Relaxed structures from a DFT study of Mg on Si's site in Si (Fd-3m)

They can include metastable forms, forms that only their symmetry keeps from distorting, and reference structures, such as a clean host or a free molecule. Many lattices were held, and may come from another functional. Learned potentials proposed many of the starting structures, and made any amorphous part.

A supercell with the defect (1 Mg and 215 Si atoms, charge -1, net moment 1 μB), relaxed in r2SCAN:
216
Lattice="16.3327 0 0 0 0 16.3327 0 -16.3327 0" pbc="T T T"
Si 0.681 -15.652 0.677
Si 6.138 -15.65 0.69
Si 11.57 -15.652 0.675
Si 3.403 -12.929 0.679
Si 8.85 -12.929 0.677
Si 14.292 -12.932 0.676
Si 0.682 -10.201 0.687
Si 6.125 -10.208 0.68
Si 11.57 -10.211 0.677
Si 3.401 -7.484 0.682
Si 8.847 -7.486 0.681
Si 14.289 -7.499 0.69
Si 0.68 -4.766 0.681
Si 6.122 -4.764 0.682
Si 11.568 -4.764 0.681
Si 3.404 -2.043 0.681
Si 8.837 -2.042 0.69
Si 14.291 -2.041 0.676
Si 4.766 -14.288 2.039
Si 10.21 -14.289 2.036
Si 15.654 -14.29 2.039
Si 2.044 -11.567 2.04
Si 7.487 -11.569 2.04
Si 12.931 -11.57 2.037
Si 4.762 -8.846 2.042
Si 10.209 -8.848 2.04
Si 15.651 -8.845 2.043
Si 2.04 -6.123 2.043
Si 7.485 -6.125 2.042
Si 12.928 -6.127 2.04
Si 4.762 -3.403 2.044
Si 10.206 -3.404 2.041
Si 15.651 -3.402 2.039
Si 2.043 -0.679 2.039
Si 7.484 -0.68 2.043
Si 12.93 -0.68 2.038
Si 3.404 -15.649 3.399
Si 8.836 -15.647 3.389
Si 14.288 -15.649 3.4
Si 0.68 -12.926 3.399
Si 6.123 -12.927 3.403
Si 11.569 -12.929 3.399
Si 3.401 -10.206 3.405
Si 8.847 -10.208 3.403
Si 14.29 -10.198 3.391
Si 0.681 -7.49 3.401
Si 6.122 -7.485 3.404
Si 11.567 -7.485 3.404
Si 3.4 -4.763 3.406
Si 8.845 -4.764 3.404
Si 14.288 -4.763 3.399
Si 0.678 -2.039 3.4
Si 6.13 -2.043 3.397
Si 11.564 -2.04 3.398
Si 15.651 -11.547 4.741
Si 4.779 -0.675 4.747
Si 10.184 -0.676 4.737
Si 2.041 -14.289 4.76
Si 7.486 -14.287 4.761
Si 12.928 -14.287 4.762
Si 4.761 -11.568 4.765
Si 10.21 -11.568 4.762
Si 2.04 -8.845 4.768
Si 7.484 -8.845 4.764
Si 12.928 -8.847 4.762
Si 4.76 -6.122 4.767
Si 10.207 -6.123 4.765
Si 15.646 -6.133 4.753
Si 2.037 -3.397 4.766
Si 7.484 -3.402 4.765
Si 12.928 -3.4 4.76
Si 15.65 -0.678 4.761
Si 6.128 -15.65 6.123
Si 11.534 -15.656 6.089
Si 0.67 -15.64 6.12
Si 3.4 -12.93 6.127
Si 8.846 -12.927 6.123
Si 14.299 -12.9 6.092
Si 0.68 -10.21 6.126
Si 6.121 -10.206 6.125
Si 11.568 -10.209 6.126
Si 3.398 -7.482 6.128
Si 8.845 -7.484 6.125
Si 14.288 -7.488 6.126
Si 0.672 -4.775 6.112
Si 6.121 -4.762 6.127
Si 11.568 -4.762 6.127
Si 3.425 -2.033 6.102
Si 8.847 -2.042 6.122
Si 14.276 -2.029 6.121
Si 12.886 -0.658 7.446
Si 4.767 -14.29 7.485
Si 10.208 -14.289 7.482
Si 15.629 -14.258 7.452
Si 2.036 -11.575 7.492
Si 7.486 -11.566 7.483
Si 12.93 -11.572 7.483
Si 4.759 -8.845 7.487
Si 10.207 -8.845 7.484
Si 15.651 -8.848 7.487
Si 2.034 -6.12 7.492
Si 7.484 -6.123 7.486
Si 12.93 -6.123 7.489
Si 4.76 -3.398 7.489
Si 10.211 -3.399 7.49
Si 15.629 -3.416 7.469
Si 2.072 -0.66 7.453
Si 7.488 -0.68 7.484
Si 14.217 -15.589 8.718
Si 0.829 -2.171 8.697
Si 8.85 -15.653 8.846
Si 0.678 -12.944 8.85
Si 6.128 -12.927 8.847
Si 3.402 -10.209 8.848
Si 8.84 -10.201 8.845
Si 14.291 -10.213 8.848
Si 6.127 -7.49 8.846
Si 11.565 -7.488 8.85
Si 8.848 -4.767 8.848
Si 6.127 -2.041 8.848
Si 11.578 -2.042 8.849
Si 3.407 -15.641 8.856
Si 11.556 -12.92 8.853
Si 0.676 -7.487 8.851
Si 3.416 -4.778 8.855
Si 14.276 -4.76 8.863
Si 2.076 -14.259 10.229
Si 7.489 -14.291 10.206
Si 12.928 -14.292 10.177
Si 10.198 -11.557 10.204
Si 15.655 -11.575 10.206
Si 4.787 -11.547 10.209
Si 2.041 -8.849 10.209
Si 7.485 -8.845 10.21
Si 12.931 -8.849 10.207
Si 4.774 -6.136 10.214
Si 10.188 -6.146 10.213
Si 15.649 -6.123 10.21
Si 2.058 -3.418 10.228
Si 7.489 -3.404 10.208
Si 12.895 -3.43 10.238
Si 4.766 -0.68 10.208
Si 10.214 -0.682 10.206
Mg 15.646 -0.673 10.218
Si 6.127 -15.651 11.571
Si 11.59 -15.664 11.562
Si 0.811 -15.587 11.644
Si 14.303 -12.955 11.558
Si 3.435 -12.901 11.56
Si 8.852 -12.933 11.568
Si 0.68 -10.213 11.57
Si 6.136 -10.199 11.571
Si 11.573 -10.214 11.569
Si 3.401 -7.488 11.573
Si 8.839 -7.499 11.572
Si 14.288 -7.486 11.572
Si 0.663 -4.76 11.582
Si 6.129 -4.766 11.572
Si 11.538 -4.793 11.565
Si 14.215 -2.144 11.646
Si 3.407 -2.031 11.581
Si 8.851 -2.043 11.569
Si 4.764 -14.29 12.931
Si 10.221 -14.301 12.919
Si 15.683 -14.293 12.932
Si 2.045 -11.573 12.93
Si 7.491 -11.571 12.929
Si 12.943 -11.583 12.918
Si 10.212 -8.852 12.93
Si 4.765 -8.848 12.932
Si 15.653 -8.848 12.929
Si 2.037 -6.123 12.929
Si 7.488 -6.128 12.933
Si 12.928 -6.124 12.933
Si 4.767 -3.403 12.93
Si 10.209 -3.405 12.933
Si 7.489 -0.681 12.929
Si 12.916 -0.714 12.945
Si 15.623 -3.43 12.965
Si 2.082 -0.66 12.972
Si 3.439 -15.662 14.326
Si 8.852 -15.653 14.289
Si 14.299 -15.663 14.271
Si 0.675 -12.921 14.304
Si 6.128 -12.932 14.29
Si 11.577 -12.937 14.284
Si 3.402 -10.21 14.292
Si 8.85 -10.211 14.291
Si 14.292 -10.213 14.288
Si 0.679 -7.488 14.294
Si 6.123 -7.486 14.293
Si 11.571 -7.489 14.291
Si 3.4 -4.762 14.291
Si 8.847 -4.766 14.293
Si 14.298 -4.794 14.322
Si 0.679 -2.041 14.281
Si 6.13 -2.043 14.294
Si 11.549 -2.035 14.312
Si 7.491 -14.291 15.649
Si 12.941 -14.301 15.64
Si 10.214 -11.573 15.647
Si 12.932 -8.852 15.65
Si 2.037 -3.398 15.649
Si 15.655 -0.681 15.646
Si 2.046 -14.291 15.651
Si 4.766 -11.57 15.65
Si 15.655 -11.558 15.662
Si 2.043 -8.846 15.652
Si 7.488 -8.848 15.651
Si 4.761 -6.123 15.652
Si 10.21 -6.127 15.651
Si 15.649 -6.147 15.674
Si 7.487 -3.405 15.654
Si 12.928 -3.405 15.651
Si 4.791 -0.682 15.676
Si 10.192 -0.685 15.668

A supercell with the defect (1 Mg and 63 Si atoms, charge -1, net moment 1 μB), relaxed in r2SCAN:
64
Lattice="10.8884 0 0 0 0 10.8885 0 -10.8885 0" pbc="T T T"
Si 0.693 -10.216 0.681
Si 3.408 -7.508 0.676
Si 8.863 -7.473 0.672
Si 0.677 -4.778 0.673
Si 6.107 -4.764 0.694
Si 3.34 -2.114 0.743
Si 8.854 -2.035 0.692
Si 6.24 -10.153 0.762
Si 4.787 -8.849 2.046
Si 10.212 -8.849 2.036
Si 2.052 -6.129 2.034
Si 7.486 -6.127 2.038
Si 10.219 -3.405 2.039
Si 2.035 -0.709 2.048
Si 4.734 -3.414 2.058
Si 7.525 -0.662 2.079
Si 3.402 -10.215 3.389
Si 8.872 -10.214 3.427
Si 0.685 -7.488 3.398
Si 6.119 -7.479 3.414
Si 3.411 -4.778 3.41
Si 8.845 -4.761 3.402
Si 0.675 -2.036 3.408
Si 6.121 -2.043 3.393
Si 2.048 -8.848 4.758
Si 7.485 -8.848 4.765
Si 4.755 -6.12 4.761
Si 10.207 -6.125 4.763
Si 2.043 -3.404 4.754
Si 7.481 -3.395 4.765
Si 4.766 -0.68 4.758
Si 10.217 -0.685 4.756
Si 0.656 -10.21 6.1
Si 6.111 -10.201 6.126
Si 3.41 -7.471 6.107
Si 8.838 -7.483 6.131
Si 0.681 -4.761 6.126
Si 6.121 -4.777 6.117
Si 3.39 -2.031 6.119
Si 8.864 -2.035 6.106
Si 2.002 -0.658 7.448
Si 4.738 -8.827 7.465
Si 10.205 -8.846 7.485
Si 2.044 -6.126 7.485
Si 7.472 -6.129 7.501
Si 4.742 -3.416 7.47
Si 10.206 -3.396 7.49
Si 7.516 -0.665 7.455
Si 3.321 -10.15 8.734
Si 6.274 -2.173 8.699
Si 0.69 -2.043 8.849
Si 8.846 -10.203 8.858
Si 0.668 -7.478 8.852
Si 6.114 -7.506 8.858
Si 3.39 -4.764 8.864
Si 8.857 -4.779 8.853
Si 2.034 -8.846 10.185
Si 7.506 -8.829 10.231
Si 4.763 -6.129 10.209
Si 10.212 -6.122 10.22
Si 2.026 -3.414 10.236
Si 7.502 -3.42 10.228
Mg 4.776 -0.669 10.194
Si 10.214 -0.681 10.206

A supercell with the defect (1 Mg and 63 Si atoms, charge -1, net moment 1 μB), relaxed in HSE06:
64
Lattice="10.8884 0 0 0 0 10.8885 0 -10.8885 0" pbc="T T T"
Si 0.695 -10.216 0.68
Si 3.408 -7.51 0.676
Si 8.864 -7.472 0.675
Si 0.674 -4.78 0.676
Si 6.106 -4.765 0.696
Si 3.339 -2.121 0.744
Si 8.854 -2.032 0.694
Si 6.242 -10.156 0.756
Si 4.79 -8.85 2.043
Si 10.214 -8.85 2.035
Si 2.052 -6.13 2.034
Si 7.487 -6.126 2.04
Si 10.218 -3.405 2.041
Si 2.036 -0.71 2.047
Si 4.734 -3.417 2.062
Si 7.525 -0.66 2.08
Si 3.403 -10.215 3.388
Si 8.872 -10.212 3.428
Si 0.684 -7.489 3.399
Si 6.118 -7.48 3.413
Si 3.409 -4.779 3.412
Si 8.843 -4.761 3.404
Si 0.674 -2.036 3.409
Si 6.121 -2.042 3.393
Si 2.049 -8.848 4.757
Si 7.486 -8.846 4.764
Si 4.756 -6.121 4.76
Si 10.208 -6.124 4.763
Si 2.043 -3.404 4.755
Si 7.48 -3.394 4.765
Si 4.766 -0.679 4.756
Si 10.216 -0.684 4.757
Si 0.655 -10.209 6.1
Si 6.109 -10.198 6.125
Si 3.408 -7.469 6.106
Si 8.837 -7.482 6.132
Si 0.678 -4.76 6.128
Si 6.12 -4.776 6.118
Si 3.387 -2.029 6.118
Si 8.862 -2.034 6.108
Si 2.002 -0.657 7.448
Si 4.737 -8.822 7.463
Si 10.205 -8.845 7.484
Si 2.043 -6.125 7.484
Si 7.471 -6.128 7.501
Si 4.735 -3.42 7.468
Si 10.205 -3.394 7.491
Si 7.518 -0.657 7.453
Si 3.327 -10.153 8.732
Si 6.285 -2.187 8.687
Si 0.69 -2.043 8.85
Si 8.847 -10.2 8.861
Si 0.668 -7.479 8.853
Si 6.114 -7.505 8.858
Si 3.387 -4.766 8.866
Si 8.856 -4.779 8.853
Si 2.037 -8.847 10.181
Si 7.509 -8.825 10.232
Si 4.763 -6.13 10.209
Si 10.213 -6.123 10.219
Si 2.022 -3.417 10.238
Si 7.505 -3.422 10.234
Mg 4.775 -0.675 10.195
Si 10.215 -0.68 10.206

A supercell with the defect (1 Mg and 63 Si atoms, charge -1, net moment 1 μB), relaxed in PBEsol:
64
Lattice="10.8884 0 0 0 0 10.8885 0 -10.8885 0" pbc="T T T"
Si 0.691 -10.215 0.683
Si 3.406 -7.507 0.677
Si 8.862 -7.472 0.671
Si 0.68 -4.776 0.673
Si 6.105 -4.762 0.695
Si 3.352 -2.094 0.729
Si 8.852 -2.034 0.693
Si 6.236 -10.154 0.771
Si 10.209 -8.848 2.036
Si 2.051 -6.127 2.035
Si 7.485 -6.126 2.037
Si 10.219 -3.406 2.038
Si 2.037 -0.707 2.046
Si 4.781 -8.848 2.05
Si 4.731 -3.407 2.053
Si 7.525 -0.663 2.086
Si 3.4 -10.215 3.393
Si 8.874 -10.214 3.432
Si 0.684 -7.488 3.398
Si 6.12 -7.481 3.413
Si 3.413 -4.775 3.407
Si 8.844 -4.761 3.402
Si 0.68 -2.038 3.403
Si 6.119 -2.044 3.394
Si 2.046 -8.847 4.762
Si 7.484 -8.849 4.768
Si 4.754 -6.12 4.756
Si 10.206 -6.125 4.765
Si 2.045 -3.404 4.754
Si 7.48 -3.395 4.767
Si 4.765 -0.68 4.759
Si 10.222 -0.689 4.752
Si 0.652 -10.21 6.1
Si 6.108 -10.202 6.129
Si 3.411 -7.469 6.106
Si 8.835 -7.482 6.133
Si 0.68 -4.76 6.127
Si 6.119 -4.78 6.115
Si 3.388 -2.031 6.121
Si 8.866 -2.033 6.104
Si 1.998 -0.658 7.449
Si 4.734 -8.827 7.468
Si 10.201 -8.847 7.487
Si 2.044 -6.126 7.486
Si 7.468 -6.129 7.505
Si 4.74 -3.421 7.467
Si 10.203 -3.395 7.491
Si 7.517 -0.666 7.452
Si 3.317 -10.151 8.739
Si 6.283 -2.187 8.69
Si 8.843 -10.205 8.861
Si 0.668 -7.48 8.851
Si 6.111 -7.509 8.86
Si 3.388 -4.764 8.866
Si 8.86 -4.783 8.854
Si 0.69 -2.045 8.85
Si 2.031 -8.845 10.189
Si 7.502 -8.831 10.235
Si 4.762 -6.128 10.21
Si 10.217 -6.123 10.221
Si 2.029 -3.409 10.239
Si 7.506 -3.424 10.229
Mg 4.807 -0.675 10.166
Si 10.214 -0.681 10.206

A supercell with the defect (1 Mg and 63 Si atoms, charge -1, net moment 1 μB), relaxed in RPBE:
64
Lattice="10.8884 0 0 0 0 10.8885 0 -10.8885 0" pbc="T T T"
Si 0.692 -10.215 0.682
Si 3.407 -7.507 0.677
Si 8.862 -7.472 0.672
Si 0.679 -4.776 0.673
Si 6.106 -4.762 0.695
Si 3.351 -2.099 0.732
Si 8.853 -2.035 0.692
Si 6.237 -10.155 0.765
Si 4.783 -8.849 2.047
Si 10.21 -8.849 2.036
Si 2.051 -6.128 2.035
Si 7.485 -6.126 2.038
Si 10.218 -3.406 2.039
Si 2.037 -0.708 2.046
Si 4.732 -3.409 2.055
Si 7.524 -0.664 2.083
Si 3.401 -10.215 3.391
Si 8.872 -10.213 3.429
Si 0.684 -7.488 3.398
Si 6.119 -7.481 3.413
Si 3.411 -4.775 3.408
Si 8.844 -4.761 3.402
Si 0.678 -2.038 3.405
Si 6.12 -2.044 3.394
Si 2.047 -8.847 4.76
Si 7.484 -8.848 4.767
Si 4.755 -6.12 4.758
Si 10.206 -6.124 4.765
Si 2.044 -3.404 4.755
Si 7.48 -3.395 4.766
Si 4.765 -0.68 4.759
Si 10.22 -0.688 4.754
Si 0.654 -10.209 6.099
Si 6.109 -10.201 6.128
Si 3.41 -7.47 6.107
Si 8.836 -7.482 6.133
Si 0.68 -4.761 6.127
Si 6.12 -4.778 6.117
Si 3.389 -2.03 6.121
Si 8.865 -2.034 6.105
Si 1.999 -0.658 7.45
Si 4.735 -8.827 7.467
Si 10.203 -8.846 7.486
Si 2.044 -6.126 7.486
Si 7.469 -6.129 7.504
Si 4.74 -3.419 7.469
Si 10.204 -3.396 7.491
Si 7.517 -0.665 7.453
Si 3.32 -10.153 8.739
Si 6.28 -2.181 8.693
Si 8.845 -10.203 8.86
Si 0.668 -7.48 8.852
Si 6.112 -7.508 8.859
Si 3.389 -4.764 8.865
Si 8.858 -4.781 8.854
Si 0.69 -2.045 8.85
Si 2.033 -8.846 10.188
Si 7.503 -8.831 10.233
Si 4.763 -6.129 10.21
Si 10.215 -6.122 10.22
Si 2.029 -3.41 10.238
Si 7.504 -3.422 10.23
Mg 4.8 -0.675 10.172
Si 10.214 -0.681 10.206
